Relaxed structures from a DFT study of Ni on S's site in free-standing monolayer 2H-MoS2

They can include metastable forms and reference structures, such as a clean host or a free molecule. Learned potentials proposed many of the starting structures, and made any amorphous part.

A slab (Mo36NiS71, charge -2, net moment 2 μB), relaxed in rev-vdW-DF2:
108
Lattice="19.0201 0 0 -9.5101 16.4719 0 0 0 19" pbc="T T F"
S 0 1.83 7.89
S 3.203 1.818 7.893
S 15.818 1.818 7.894
S -1.591 4.61 7.894
S 1.59 4.61 7.894
S 0 7.345 7.94
S -7.899 15.535 7.895
S -4.734 15.545 7.94
S 4.734 15.545 7.94
S 7.898 15.534 7.894
S 6.351 1.827 7.956
S 9.51 1.829 7.971
S 12.67 1.827 7.956
S 4.758 4.578 7.956
S 7.927 4.575 7.974
S 11.093 4.575 7.974
S 14.262 4.577 7.956
S -3.173 7.332 7.956
S 3.172 7.332 7.956
S 6.34 7.323 7.974
S 9.51 7.321 7.98
S 12.68 7.323 7.974
S -4.754 10.067 7.971
S -1.585 10.075 7.963
S 1.585 10.075 7.963
S 4.754 10.067 7.971
S 7.924 10.066 7.975
S 11.096 10.065 7.975
S -6.332 12.804 7.956
S -3.162 12.808 7.963
S 0 12.812 7.965
S 3.162 12.808 7.963
S 6.332 12.804 7.956
S 9.51 12.808 7.956
S -1.578 15.552 7.963
S 1.578 15.552 7.963
Mo 1.612 2.76 9.42
Mo 17.41 2.761 9.421
Mo 9.508 16.443 9.421
Mo 4.75 2.732 9.505
Mo 7.923 2.741 9.536
Mo 11.097 2.741 9.536
Mo 14.27 2.733 9.505
Mo -3.157 5.493 9.505
Mo 0 5.497 9.484
Mo 3.156 5.493 9.505
Mo 6.334 5.487 9.532
Mo 9.51 5.489 9.544
Mo 12.686 5.487 9.533
Mo -4.75 8.237 9.536
Mo -1.582 8.242 9.521
Mo 1.581 8.242 9.521
Mo 4.75 8.237 9.536
Mo 7.923 8.237 9.544
Mo 11.097 8.237 9.544
Mo -6.337 10.985 9.536
Mo -3.166 10.984 9.535
Mo 0 10.984 9.532
Mo 3.166 10.983 9.535
Mo 6.337 10.985 9.536
Mo 9.51 10.988 9.533
Mo -7.916 13.738 9.506
Mo -4.748 13.727 9.521
Mo -1.583 13.725 9.532
Mo 1.583 13.725 9.533
Mo 4.748 13.727 9.521
Mo 7.916 13.737 9.506
Mo -6.334 16.469 9.484
Mo -3.166 16.466 9.521
Mo 0 16.468 9.535
Mo 3.166 16.466 9.521
Mo 6.334 16.468 9.484
Ni 0.001 1.831 11.044
S 3.102 1.825 11.046
S 15.919 1.824 11.045
S -1.546 4.519 11.045
S 1.545 4.519 11.044
S -7.955 15.62 11.045
S 7.954 15.619 11.046
S 6.322 1.823 11.09
S 9.51 1.826 11.103
S 12.699 1.823 11.09
S 4.729 4.561 11.076
S 7.916 4.571 11.104
S 11.104 4.571 11.104
S 14.29 4.561 11.076
S -3.155 7.309 11.09
S 0 7.307 11.074
S 3.154 7.308 11.09
S 6.332 7.316 11.104
S 9.51 7.321 11.11
S 12.689 7.316 11.104
S -4.751 10.069 11.103
S -1.583 10.063 11.098
S 1.583 10.063 11.098
S 4.751 10.068 11.103
S 7.925 10.076 11.104
S 11.095 10.076 11.104
S -6.343 12.831 11.09
S -3.172 12.815 11.098
S 0 12.812 11.101
S 3.172 12.815 11.098
S 6.343 12.831 11.09
S 9.51 12.841 11.076
S -4.767 15.564 11.075
S -1.589 15.557 11.098
S 1.589 15.556 11.098
S 4.767 15.564 11.075
